Relaxed point defects in Ca2ScSbN4 (P2/c)

Each is one defect in a periodic cell, named by the atoms that it adds and removes. Nearby atoms may have rearranged, and its site needn't be the most stable one. Unless it was free, the lattice is the bulk crystal's, which may come from another functional.

One N vacancy (Ca24N47Sb12Sc12, charge -3), loosely relaxed in r2SCAN+rVV10:
95
Lattice="9.7642 0 5.515 7.7485 -6.5427 -5.2072 7.7485 6.5427 -5.2072" pbc="T T T"
Sb 15.021 0.852 -9.118
N 15.904 -0.78 -7.935
N 13.235 -2.515 -7.759
N 13.267 0.902 -7.849
Ca 11.165 -2.468 -6.489
Ca 11.166 0.823 -6.497
Sc 14.022 2.403 -6.539
Ca 11.163 4.077 -6.485
Sb 14.083 -0.955 -6.428
Ca 16.95 0.834 -6.381
Sb 19.878 -0.869 -6.271
N 9.06 -2.404 -5.299
N 9.069 4.131 -5.308
N 8.992 -5.766 -5.249
N 8.992 0.766 -5.237
N 12.275 -4.107 -5.074
N 14.914 -2.567 -5.083
N 12.29 2.435 -5.086
N 12.255 -0.77 -4.978
N 14.876 1.038 -5.012
N 18.072 -0.765 -4.868
N 20.664 0.911 -4.879
N 18.074 2.442 -4.929
Ca 10.179 -4.042 -3.871
Sc 7.265 -2.482 -3.891
Sb 7.283 0.844 -3.875
Ca 10.181 2.432 -3.858
Sc 7.274 4.057 -3.867
Sc 13.102 -2.495 -3.789
Ca 10.192 -0.828 -3.829
Sb 13.12 0.893 -3.788
Ca 10.224 5.727 -3.842
Ca 16.025 -4.083 -3.688
Sc 18.952 -2.485 -3.679
Ca 15.977 -0.825 -3.731
Sc 13.004 4.056 -3.704
Ca 21.867 -0.826 -3.619
Sb 18.94 0.877 -3.648
Ca 16.096 2.432 -3.596
N 14.033 5.712 -2.69
N 11.33 -5.598 -2.552
N 8.107 -4.092 -2.609
N 8.106 -0.766 -2.635
N 8.122 2.414 -2.631
N 13.934 -4.143 -2.467
N 5.478 -2.43 -2.546
N 13.89 -0.758 -2.452
N 5.594 0.688 -2.501
N 13.935 2.451 -2.483
N 11.299 3.976 -2.483
N 11.294 -2.404 -2.36
N 11.39 0.766 -2.42
N 19.755 2.442 -2.38
N 17.137 -2.405 -2.26
N 19.718 -0.759 -2.341
N 17.211 0.772 -2.305
N 17.15 4.149 -2.287
Ca 3.412 0.826 -1.265
Ca 9.258 -2.464 -1.204
Sb 6.365 -0.927 -1.2
Ca 9.224 0.849 -1.181
Sc 6.336 2.467 -1.197
Ca 9.236 4.084 -1.181
Ca 15.013 -5.741 -1.076
Sc 12.129 -4.085 -1.147
Ca 15.055 -2.477 -1.078
Sb 12.151 -0.856 -1.141
Sc 12.139 2.492 -1.104
Ca 15.028 4.093 -1.085
Sc 17.985 -4.041 -1.033
Sb 17.985 -0.86 -1.027
Ca 15.051 0.833 -1.048
Sc 17.996 2.51 -0.993
N 12.968 -2.371 0.133
N 4.562 -0.772 0.105
N 7.112 0.83 0.109
N 10.413 -0.77 0.196
N 12.911 0.743 0.204
N 16.218 -4.133 0.33
N 16.262 -0.769 0.311
N 10.355 2.411 0.282
N 12.99 3.993 0.264
N 16.249 5.776 0.288
N 16.207 2.385 0.364
Ca 8.34 -0.786 1.445
Sb 5.366 0.854 1.424
Sc 11.201 -2.495 1.524
Sb 11.204 0.866 1.54
Ca 14.101 -4.017 1.551
Ca 14.122 -0.837 1.592
Ca 14.127 2.423 1.607
N 11.967 -0.763 2.841
N 12.026 2.387 2.824
N 9.474 0.753 2.865
Sb 10.245 -0.856 4.182

One N vacancy (Ca24N47Sb12Sc12, charge +1), loosely relaxed in r2SCAN+rVV10:
95
Lattice="9.7642 0 5.515 7.7485 -6.5427 -5.2072 7.7485 6.5427 -5.2072" pbc="T T T"
Sb 15.102 0.89 -9.107
N 13.374 0.767 -7.801
N 13.234 -2.412 -7.703
N 15.817 -0.823 -7.722
Ca 11.145 -2.474 -6.484
Ca 11.174 0.832 -6.5
Ca 11.152 4.072 -6.482
Sb 14.086 -0.865 -6.439
Ca 16.984 0.836 -6.377
Sc 14.088 2.501 -6.444
Sb 19.898 -0.858 -6.333
N 9.059 -2.427 -5.269
N 9.049 4.167 -5.285
N 14.891 -2.431 -5.152
N 9.006 0.773 -5.221
N 12.353 -0.765 -5.112
N 14.83 0.766 -5.115
N 12.25 -4.138 -5.041
N 18.184 -0.772 -4.989
N 20.667 0.766 -5.011
N 12.276 2.411 -5.046
N 18.125 2.409 -4.937
Sc 7.278 -2.484 -3.866
Sb 7.269 0.864 -3.875
Sc 7.259 4.063 -3.873
Ca 10.212 -3.999 -3.761
Sc 13.113 -2.485 -3.781
Ca 10.192 -0.818 -3.834
Sb 13.106 0.859 -3.784
Ca 10.19 2.467 -3.829
Sc 13.104 4.047 -3.784
Ca 10.177 5.7 -3.803
Ca 16.002 -4.082 -3.736
Sc 18.958 -2.484 -3.693
Ca 16.032 -0.832 -3.732
Sb 18.954 0.855 -3.676
Ca 16.022 2.459 -3.737
Ca 21.887 -0.831 -3.636
N 8.119 -4.047 -2.557
N 8.033 -0.749 -2.562
N 8.096 2.41 -2.618
N 11.364 -5.769 -2.455
N 13.931 -4.13 -2.512
N 5.482 -2.408 -2.492
N 13.87 -0.765 -2.462
N 5.537 0.772 -2.549
N 13.929 2.41 -2.518
N 13.859 5.781 -2.459
N 11.319 -2.4 -2.381
N 19.712 -0.767 -2.354
N 11.38 0.77 -2.441
N 19.783 2.413 -2.409
N 11.307 4.136 -2.395
N 17.159 -2.419 -2.285
N 17.229 0.763 -2.339
N 17.135 4.09 -2.322
Ca 3.483 0.824 -1.332
Sb 6.317 -0.858 -1.226
Ca 9.234 0.834 -1.17
Sc 6.323 2.502 -1.232
Ca 9.234 4.059 -1.16
Ca 15.065 -5.71 -1.056
Sc 12.157 -4.051 -1.119
Sc 17.937 -3.952 -1.067
Ca 15.055 -2.454 -1.084
Ca 9.236 -2.444 -1.149
Sb 12.151 -0.848 -1.125
Ca 15.069 0.832 -1.075
Sc 12.146 2.487 -1.128
Ca 15.043 4.048 -1.088
Sb 17.999 -0.839 -1.016
Sc 17.992 2.457 -1.022
N 7.132 -2.399 0.05
N 12.981 -2.413 0.139
N 4.57 -0.76 0.113
N 7.068 0.77 0.095
N 12.973 4.124 0.143
N 10.434 -0.758 0.234
N 12.92 0.771 0.205
N 16.215 -4.096 0.345
N 16.282 -0.759 0.31
N 10.365 2.406 0.287
N 16.254 5.717 0.259
N 16.215 2.405 0.368
Sb 5.341 0.861 1.432
Sc 11.213 -2.516 1.511
Ca 8.256 -0.826 1.474
Sb 11.203 0.862 1.544
Ca 14.14 -4.073 1.583
Ca 14.132 -0.84 1.564
Ca 14.119 2.477 1.573
N 12.016 2.399 2.83
N 11.954 -0.771 2.869
N 9.496 0.755 2.924
Sb 10.166 -0.971 4.1

One N vacancy (Ca24N47Sb12Sc12, charge -1), loosely relaxed in r2SCAN+rVV10:
95
Lattice="9.7642 0 5.515 7.7485 -6.5427 -5.2072 7.7485 6.5427 -5.2072" pbc="T T T"
Sb 15.083 0.891 -9.082
N 13.365 0.781 -7.769
N 13.207 -2.432 -7.678
N 15.811 -0.884 -7.661
Ca 11.128 -2.494 -6.48
Ca 11.172 0.839 -6.491
Ca 11.138 4.074 -6.487
Sb 14.083 -0.891 -6.431
Ca 16.965 0.836 -6.381
Sc 14.099 2.513 -6.438
Sb 19.894 -0.855 -6.336
N 9.054 -2.445 -5.271
N 9.007 0.745 -5.221
N 9.081 3.977 -5.181
N 14.87 -2.442 -5.141
N 12.347 -0.768 -5.111
N 14.834 0.768 -5.101
N 12.218 -4.16 -5.041
N 18.183 -0.769 -4.989
N 20.66 0.766 -5.012
N 12.278 2.411 -5.032
N 18.12 2.406 -4.937
Sc 7.27 -2.5 -3.865
Sb 7.268 0.861 -3.873
Sc 7.275 4.069 -3.884
Ca 16.002 -4.075 -3.762
Ca 10.169 -4.02 -3.754
Sc 13.1 -2.503 -3.785
Ca 10.184 -0.834 -3.834
Sb 13.114 0.861 -3.787
Ca 10.188 2.437 -3.805
Sc 13.105 4.05 -3.782
Ca 10.136 5.682 -3.825
Sc 18.963 -2.487 -3.704
Ca 16.035 -0.831 -3.739
Sb 18.948 0.873 -3.668
Ca 16.05 2.49 -3.714
Ca 21.885 -0.829 -3.617
N 8.027 -0.743 -2.563
N 5.525 0.764 -2.554
N 8.082 2.375 -2.585
N 11.345 -5.781 -2.464
N 13.917 -4.14 -2.524
N 8.112 -3.972 -2.489
N 5.477 -2.409 -2.486
N 13.875 -0.766 -2.479
N 13.944 2.423 -2.522
N 13.855 5.785 -2.455
N 11.311 -2.409 -2.395
N 11.387 0.756 -2.444
N 19.795 2.415 -2.413
N 11.309 4.145 -2.394
N 17.165 -2.408 -2.299
N 19.716 -0.766 -2.35
N 17.228 0.768 -2.344
N 17.205 4.168 -2.261
Ca 3.432 0.783 -1.363
Sb 6.309 -0.857 -1.226
Ca 9.227 0.831 -1.163
Sc 6.305 2.488 -1.243
Ca 9.232 4.042 -1.161
Ca 15.102 -5.717 -1.065
Sc 12.15 -4.05 -1.116
Sc 17.912 -3.972 -1.098
Ca 15.054 -2.454 -1.107
Ca 9.237 -2.428 -1.129
Sb 12.156 -0.847 -1.141
Ca 15.082 0.842 -1.089
Sc 12.158 2.493 -1.129
Ca 15.085 4.08 -1.064
Sb 18.001 -0.836 -1.018
Sc 18.015 2.504 -0.982
N 7.131 -2.376 0.077
N 12.991 -2.425 0.09
N 4.552 -0.768 0.108
N 7.049 0.758 0.094
N 12.98 4.129 0.142
N 10.434 -0.754 0.2
N 12.931 0.787 0.159
N 16.176 -4.047 0.32
N 16.29 -0.755 0.294
N 10.386 2.423 0.254
N 16.19 5.692 0.337
N 16.201 2.393 0.374
Sb 5.324 0.852 1.428
Sc 11.24 -2.46 1.541
Ca 8.284 -0.807 1.505
Ca 14.154 -0.843 1.518
Sb 11.202 0.849 1.526
Ca 14.139 -4.068 1.572
Ca 14.117 2.473 1.571
N 12.092 -0.795 2.671
N 9.435 0.856 2.788
N 12.016 2.402 2.821
Sb 10.294 -0.861 4.221

One N vacancy (Ca24N47Sb12Sc12, charge +2, atomic moments summing to 0.5 μB), loosely relaxed in r2SCAN+rVV10:
95
Lattice="9.7642 0 5.515 7.7485 -6.5427 -5.2072 7.7485 6.5427 -5.2072" pbc="T T T"
Sb 14.952 0.874 -9.015
N 15.79 -0.766 -7.763
N 13.292 0.768 -7.758
N 13.241 -2.404 -7.701
Ca 11.144 -2.478 -6.483
Ca 11.156 0.834 -6.487
Ca 11.154 4.075 -6.485
Sb 14.056 -0.87 -6.408
Ca 16.991 0.832 -6.375
Sc 14.059 2.505 -6.42
Sb 19.903 -0.854 -6.335
N 9.059 -2.43 -5.27
N 9.054 4.176 -5.288
N 14.897 -2.421 -5.163
N 8.997 0.777 -5.216
N 12.341 -0.771 -5.099
N 14.825 0.761 -5.119
N 12.259 -4.139 -5.043
N 18.184 -0.773 -4.991
N 20.667 0.766 -5.013
N 12.281 2.416 -5.041
N 18.124 2.41 -4.94
Sc 7.284 -2.474 -3.875
Sb 7.273 0.865 -3.878
Sc 7.27 4.046 -3.873
Ca 10.231 -3.994 -3.765
Sc 13.115 -2.483 -3.778
Ca 10.194 -0.818 -3.832
Sb 13.107 0.858 -3.778
Ca 10.196 2.467 -3.827
Sc 13.11 4.05 -3.779
Ca 10.205 5.697 -3.807
Ca 16.007 -4.08 -3.744
Sc 18.959 -2.485 -3.7
Ca 16.032 -0.828 -3.728
Sb 18.95 0.857 -3.674
Ca 16.022 2.455 -3.736
Ca 21.854 -0.834 -3.622
N 8.11 -4.118 -2.603
N 8.037 -0.761 -2.561
N 5.551 0.773 -2.556
N 8.103 2.42 -2.618
N 11.368 -5.766 -2.46
N 13.938 -4.127 -2.513
N 5.49 -2.413 -2.498
N 13.872 -0.768 -2.457
N 13.932 2.415 -2.514
N 13.87 5.78 -2.458
N 11.321 -2.407 -2.384
N 19.708 -0.769 -2.354
N 11.387 0.77 -2.441
N 19.779 2.416 -2.409
N 11.31 4.14 -2.398
N 17.156 -2.422 -2.284
N 17.228 0.764 -2.336
N 17.127 4.094 -2.319
Ca 3.505 0.827 -1.345
Ca 9.241 -2.456 -1.154
Sb 6.32 -0.861 -1.228
Ca 9.241 0.833 -1.174
Sc 6.326 2.5 -1.232
Ca 9.239 4.07 -1.168
Ca 15.068 -5.708 -1.067
Sc 12.16 -4.057 -1.121
Sc 17.951 -3.942 -1.09
Ca 15.048 -2.455 -1.089
Sb 12.153 -0.851 -1.123
Ca 15.068 0.834 -1.072
Sc 12.149 2.485 -1.126
Ca 15.046 4.056 -1.086
Sb 17.999 -0.837 -1.018
Sc 17.992 2.461 -1.026
N 7.138 -2.409 0.039
N 12.983 -2.419 0.141
N 4.577 -0.76 0.111
N 7.075 0.77 0.09
N 12.978 4.128 0.142
N 10.435 -0.766 0.227
N 12.92 0.771 0.206
N 16.282 -0.77 0.307
N 10.367 2.411 0.28
N 16.312 5.782 0.299
N 16.25 -4.148 0.369
N 16.214 2.418 0.366
Sb 5.348 0.861 1.429
Sc 11.21 -2.517 1.506
Ca 8.261 -0.828 1.466
Sb 11.205 0.863 1.537
Ca 14.119 -4.067 1.581
Ca 14.134 -0.839 1.562
Ca 14.12 2.479 1.57
N 12.018 2.398 2.827
N 11.963 -0.769 2.865
N 9.506 0.751 2.925
Sb 10.185 -0.978 4.077

One Sc vacancy (Ca24N48Sb12Sc11, charge -3), loosely relaxed in r2SCAN+rVV10:
95
Lattice="9.7642 0 5.515 7.7485 -6.5427 -5.2072 7.7485 6.5427 -5.2072" pbc="T T T"
Sb 15.02 0.943 -9.089
N 15.785 -0.795 -7.756
N 13.244 -2.409 -7.712
N 13.28 0.771 -7.748
Ca 11.186 -2.468 -6.513
Ca 11.149 0.831 -6.481
Sc 14.09 2.539 -6.519
Ca 11.105 4.075 -6.458
Sb 14.078 -0.848 -6.439
Ca 16.994 0.803 -6.357
Sb 19.902 -0.858 -6.334
N 9.189 -2.401 -5.406
N 9.044 4.135 -5.263
N 9.01 -5.77 -5.223
N 14.894 -2.417 -5.157
N 9.018 0.79 -5.207
N 12.346 -0.774 -5.102
N 14.821 0.758 -5.094
N 12.266 -4.126 -5.038
N 18.186 -0.793 -4.991
N 20.665 0.768 -5.014
N 12.268 2.398 -5.021
N 18.124 2.419 -4.948
Ca 10.094 -4.013 -3.856
Sb 7.27 0.811 -3.88
Sc 7.272 4.055 -3.881
Sc 13.097 -2.497 -3.767
Ca 10.073 -0.876 -3.829
Sb 13.093 0.852 -3.792
Ca 10.177 2.46 -3.82
Ca 16.026 2.472 -3.76
Sc 13.108 4.044 -3.802
Ca 10.167 5.728 -3.818
Ca 16.026 -4.071 -3.694
Sc 18.946 -2.499 -3.653
Ca 16.021 -0.839 -3.701
Sb 18.956 0.86 -3.665
Ca 21.888 -0.814 -3.641
N 5.522 0.788 -2.555
N 8.097 2.435 -2.607
N 8.14 -4.269 -2.528
N 13.93 -4.123 -2.506
N 13.87 -0.772 -2.451
N 8.045 -0.641 -2.487
N 13.934 2.424 -2.52
N 13.87 5.752 -2.467
N 11.387 -5.778 -2.44
N 5.35 -2.4 -2.362
N 11.314 -2.412 -2.389
N 19.712 -0.746 -2.381
N 11.381 0.756 -2.445
N 17.236 0.782 -2.363
N 19.791 2.419 -2.415
N 11.314 4.125 -2.387
N 17.147 -2.415 -2.286
N 17.159 4.123 -2.301
Ca 9.151 -2.476 -1.292
Sb 6.316 -0.889 -1.287
Ca 3.394 0.832 -1.282
Sc 6.325 2.485 -1.23
Ca 9.226 4.07 -1.168
Ca 15.058 -5.739 -1.096
Sc 12.153 -4.046 -1.125
Sb 12.154 -0.86 -1.127
Ca 9.239 0.857 -1.15
Ca 15.067 0.858 -1.096
Sc 12.153 2.498 -1.125
Ca 15.08 4.069 -1.082
Ca 15.156 -2.474 -0.957
Sb 17.991 -0.888 -0.966
Sc 17.982 2.484 -1.019
Sc 17.963 -4.004 -0.94
N 7.157 -2.415 0.035
N 12.989 -2.41 0.137
N 4.595 -0.749 0.129
N 7.068 0.784 0.115
N 12.991 4.128 0.135
N 10.438 -0.773 0.2
N 16.263 -0.645 0.24
N 12.923 0.76 0.197
N 16.168 -4.273 0.279
N 10.372 2.424 0.274
N 16.269 5.743 0.297
N 16.211 2.432 0.362
Sb 5.347 0.859 1.419
Sc 11.209 -2.499 1.519
Ca 8.284 -0.839 1.45
Sb 11.21 0.853 1.544
Ca 14.212 -4.015 1.607
Ca 14.229 -0.873 1.578
Ca 14.128 2.46 1.573
N 9.485 0.756 2.844
N 12.039 2.399 2.773
N 11.962 -0.771 2.851
Sb 10.228 -0.848 4.186

One Sc vacancy (Ca24N48Sb12Sc11, charge -2, atomic moments summing to 0.7 μB), loosely relaxed in r2SCAN+rVV10:
95
Lattice="9.7642 0 5.515 7.7485 -6.5427 -5.2072 7.7485 6.5427 -5.2072" pbc="T T T"
Sb 15.007 0.915 -9.104
N 15.781 -0.778 -7.763
N 13.281 0.769 -7.751
N 13.238 -2.41 -7.706
Ca 11.184 -2.469 -6.502
Ca 11.146 0.831 -6.48
Sc 14.092 2.513 -6.492
Ca 11.106 4.073 -6.47
Sb 14.073 -0.849 -6.436
Ca 17.005 0.804 -6.356
Sb 19.902 -0.865 -6.335
N 9.164 -2.402 -5.386
N 9.052 4.134 -5.271
N 9.006 -5.772 -5.219
N 14.892 -2.413 -5.162
N 9.013 0.783 -5.209
N 12.341 -0.77 -5.1
N 14.822 0.764 -5.098
N 12.265 -4.126 -5.038
N 18.185 -0.783 -4.991
N 20.66 0.765 -5.013
N 12.272 2.405 -5.031
N 18.123 2.418 -4.948
Sb 7.272 0.814 -3.875
Sc 7.27 4.049 -3.882
Ca 10.118 -4.035 -3.848
Sc 13.099 -2.492 -3.766
Ca 10.085 -0.862 -3.818
Sb 13.094 0.853 -3.788
Ca 10.179 2.461 -3.823
Ca 16.03 2.475 -3.752
Sc 13.11 4.048 -3.799
Ca 10.171 5.722 -3.822
Ca 16.025 -4.066 -3.699
Sc 18.945 -2.499 -3.652
Ca 16.017 -0.838 -3.705
Sb 18.952 0.861 -3.664
Ca 21.881 -0.822 -3.64
N 8.097 2.437 -2.609
N 8.126 -4.266 -2.537
N 13.929 -4.125 -2.508
N 13.871 -0.771 -2.452
N 8.046 -0.644 -2.486
N 5.528 0.78 -2.549
N 13.934 2.424 -2.522
N 13.868 5.755 -2.47
N 11.386 -5.778 -2.443
N 5.385 -2.408 -2.375
N 11.312 -2.412 -2.392
N 19.71 -0.756 -2.366
N 11.382 0.76 -2.447
N 17.232 0.78 -2.359
N 19.794 2.418 -2.418
N 11.315 4.125 -2.391
N 17.145 -2.411 -2.28
N 17.162 4.125 -2.297
Ca 9.164 -2.467 -1.279
Sb 6.337 -0.86 -1.26
Ca 3.393 0.833 -1.282
Sc 6.324 2.488 -1.227
Ca 9.226 4.074 -1.171
Ca 15.049 -5.742 -1.102
Sc 12.153 -4.04 -1.126
Sb 12.155 -0.86 -1.128
Ca 9.248 0.863 -1.146
Ca 15.059 0.859 -1.095
Sc 12.152 2.5 -1.124
Ca 15.079 4.069 -1.08
Sc 17.95 -4.027 -0.953
Ca 15.147 -2.474 -0.963
Sb 17.979 -0.866 -0.989
Sc 17.983 2.484 -1.021
N 7.16 -2.413 0.031
N 12.991 -2.41 0.139
N 4.599 -0.759 0.111
N 7.072 0.786 0.117
N 12.987 4.127 0.138
N 10.441 -0.77 0.2
N 16.267 -0.653 0.247
N 12.924 0.762 0.199
N 16.169 -4.271 0.279
N 10.374 2.43 0.276
N 16.274 5.746 0.299
N 16.213 2.429 0.365
Sb 5.348 0.861 1.419
Sc 11.208 -2.496 1.516
Ca 8.289 -0.837 1.457
Sb 11.21 0.856 1.543
Ca 14.192 -4.041 1.589
Ca 14.217 -0.861 1.568
Ca 14.127 2.46 1.577
N 11.969 -0.771 2.848
N 9.487 0.759 2.847
N 12.035 2.406 2.784
Sb 10.234 -0.85 4.18

One Sb vacancy (Ca24N48Sb11Sc12, charge -5), loosely relaxed in r2SCAN+rVV10:
95
Lattice="9.7642 0 5.515 7.7485 -6.5427 -5.2072 7.7485 6.5427 -5.2072" pbc="T T T"
N 13.209 -2.433 -7.714
N 15.854 -0.967 -7.62
N 13.121 0.752 -7.569
Sc 14.133 2.415 -6.552
Ca 11.141 -2.475 -6.487
Sb 14.081 -0.8 -6.528
Ca 16.91 0.84 -6.476
Ca 11.151 4.067 -6.483
Ca 11.116 0.823 -6.433
Sb 19.904 -0.853 -6.334
N 9.169 -5.79 -5.401
N 9.068 -2.416 -5.279
N 9.081 4.111 -5.259
N 8.995 0.765 -5.199
N 14.872 -2.46 -5.117
N 14.831 0.777 -5.099
N 12.261 -4.133 -5.04
N 12.32 -0.793 -5.049
N 18.197 -0.749 -5.002
N 20.679 0.766 -5.001
N 12.234 2.428 -4.989
N 18.135 2.389 -4.944
Ca 10.05 -4.159 -3.858
Sc 7.271 -2.623 -3.882
Sb 7.271 0.862 -3.88
Sc 7.272 4.178 -3.881
Sc 13.09 -2.503 -3.798
Ca 10.16 -0.866 -3.808
Ca 16.029 -0.827 -3.772
Sb 13.085 0.854 -3.797
Ca 10.161 2.49 -3.809
Ca 16.028 2.471 -3.773
Sc 13.095 4.044 -3.811
Ca 10.054 5.762 -3.818
Ca 16.026 -4.072 -3.682
Sb 18.958 0.856 -3.676
Sc 18.962 -2.499 -3.643
Ca 22.007 -0.78 -3.641
N 8.033 -0.735 -2.558
N 5.548 0.762 -2.562
N 8.091 2.389 -2.603
N 11.374 -5.778 -2.452
N 13.922 -4.153 -2.51
N 5.471 -2.418 -2.486
N 13.869 -0.737 -2.476
N 13.933 2.397 -2.528
N 13.861 5.795 -2.455
N 8.165 -3.904 -2.44
N 11.327 -2.406 -2.37
N 11.362 0.768 -2.426
N 17.224 0.773 -2.351
N 19.796 2.41 -2.412
N 11.317 4.134 -2.376
N 17.167 -2.37 -2.34
N 19.71 -0.771 -2.349
N 17.184 4.083 -2.34
Ca 3.428 0.824 -1.329
Sb 6.33 -0.878 -1.233
Ca 9.218 0.838 -1.156
Sc 6.326 2.522 -1.229
Sc 12.153 -4.047 -1.125
Ca 9.241 -2.425 -1.136
Ca 15.066 -2.425 -1.114
Sb 12.154 -0.851 -1.126
Ca 15.088 0.837 -1.089
Sc 12.154 2.506 -1.125
Ca 9.232 4.042 -1.129
Ca 15.077 4.038 -1.12
Ca 15.144 -5.704 -0.977
Sb 17.98 -0.876 -1.02
Sc 17.982 2.521 -1.021
Sc 17.924 -4.129 -0.907
N 7.137 -2.369 0.091
N 12.977 -2.403 0.119
N 4.599 -0.773 0.098
N 7.079 0.772 0.104
N 12.988 4.136 0.125
N 16.142 -3.905 0.195
N 10.439 -0.739 0.227
N 12.942 0.771 0.183
N 16.206 5.572 0.159
N 16.277 -0.737 0.31
N 10.373 2.397 0.281
N 16.219 2.387 0.358
Sb 5.346 0.855 1.432
Ca 8.281 -0.827 1.521
Ca 14.257 -4.161 1.61
Sc 11.217 -2.503 1.551
Ca 14.149 -0.866 1.558
Sb 11.217 0.855 1.552
Ca 14.145 2.489 1.562
N 12.074 2.43 2.744
N 11.99 -0.791 2.799
N 9.472 0.777 2.851
Sb 10.23 -0.799 4.275

One Sb vacancy (Ca24N48Sb11Sc12, charge -4, atomic moments summing to 0.7 μB), loosely relaxed in r2SCAN+rVV10:
95
Lattice="9.7642 0 5.515 7.7485 -6.5427 -5.2072 7.7485 6.5427 -5.2072" pbc="T T T"
N 13.214 -2.431 -7.707
N 15.852 -0.944 -7.622
N 13.111 0.763 -7.576
Ca 11.155 -2.466 -6.488
Sb 14.082 -0.79 -6.524
Ca 16.914 0.836 -6.469
Sc 14.1 2.409 -6.535
Ca 11.143 4.071 -6.481
Ca 11.104 0.821 -6.426
Sb 19.898 -0.852 -6.33
N 9.159 -5.769 -5.412
N 9.073 -2.417 -5.28
N 9.075 4.118 -5.268
N 8.989 0.76 -5.196
N 14.869 -2.452 -5.123
N 12.327 -0.792 -5.05
N 14.837 0.78 -5.092
N 12.263 -4.134 -5.035
N 18.186 -0.753 -4.999
N 20.684 0.767 -5.003
N 12.245 2.427 -4.998
N 18.13 2.387 -4.945
Ca 10.074 -4.154 -3.854
Sb 7.272 0.867 -3.879
Sc 7.271 4.193 -3.884
Sc 7.308 -2.546 -3.836
Sc 13.094 -2.504 -3.796
Ca 10.177 -0.863 -3.805
Ca 16.025 -0.833 -3.768
Sb 13.095 0.85 -3.8
Ca 10.162 2.497 -3.812
Ca 16.027 2.47 -3.765
Sc 13.094 4.045 -3.808
Ca 10.059 5.762 -3.818
Ca 16.026 -4.074 -3.7
Sc 18.961 -2.492 -3.655
Sb 18.956 0.85 -3.68
Ca 21.995 -0.785 -3.639
N 8.035 -0.735 -2.554
N 5.553 0.759 -2.562
N 8.09 2.394 -2.609
N 13.933 -4.151 -2.502
N 8.154 -3.896 -2.48
N 5.472 -2.418 -2.488
N 13.876 -0.757 -2.46
N 13.931 2.393 -2.527
N 13.859 5.791 -2.458
N 11.38 -5.779 -2.45
N 11.331 -2.413 -2.365
N 11.376 0.766 -2.433
N 19.787 2.409 -2.412
N 11.319 4.135 -2.378
N 17.156 -2.396 -2.308
N 19.701 -0.771 -2.349
N 17.226 0.764 -2.348
N 17.184 4.086 -2.335
Ca 3.443 0.822 -1.33
Sb 6.326 -0.875 -1.221
Ca 9.224 0.841 -1.162
Sc 6.33 2.523 -1.229
Sc 12.151 -4.059 -1.122
Ca 9.245 -2.435 -1.133
Ca 15.045 -2.433 -1.118
Sb 12.154 -0.853 -1.121
Ca 15.088 0.837 -1.085
Sc 12.155 2.502 -1.126
Ca 9.229 4.041 -1.136
Ca 15.074 4.031 -1.12
Ca 15.124 -5.736 -1.019
Sc 18.019 -4.135 -0.96
Sb 17.979 -0.873 -1.016
Sc 17.979 2.52 -1.019
N 7.137 -2.38 0.08
N 12.986 -2.415 0.126
N 4.592 -0.773 0.102
N 7.082 0.77 0.104
N 12.984 4.136 0.127
N 16.169 -3.924 0.229
N 10.436 -0.751 0.217
N 12.942 0.77 0.186
N 16.197 5.6 0.153
N 16.267 -0.766 0.306
N 10.377 2.398 0.279
N 16.216 2.389 0.363
Sb 5.349 0.852 1.428
Sc 11.208 -2.503 1.547
Ca 8.28 -0.833 1.514
Sb 11.216 0.847 1.54
Ca 14.203 -4.152 1.635
Ca 14.135 -0.86 1.567
Ca 14.145 2.496 1.565
N 12.066 2.432 2.747
N 11.977 -0.787 2.805
N 9.472 0.784 2.841
Sb 10.219 -0.797 4.265
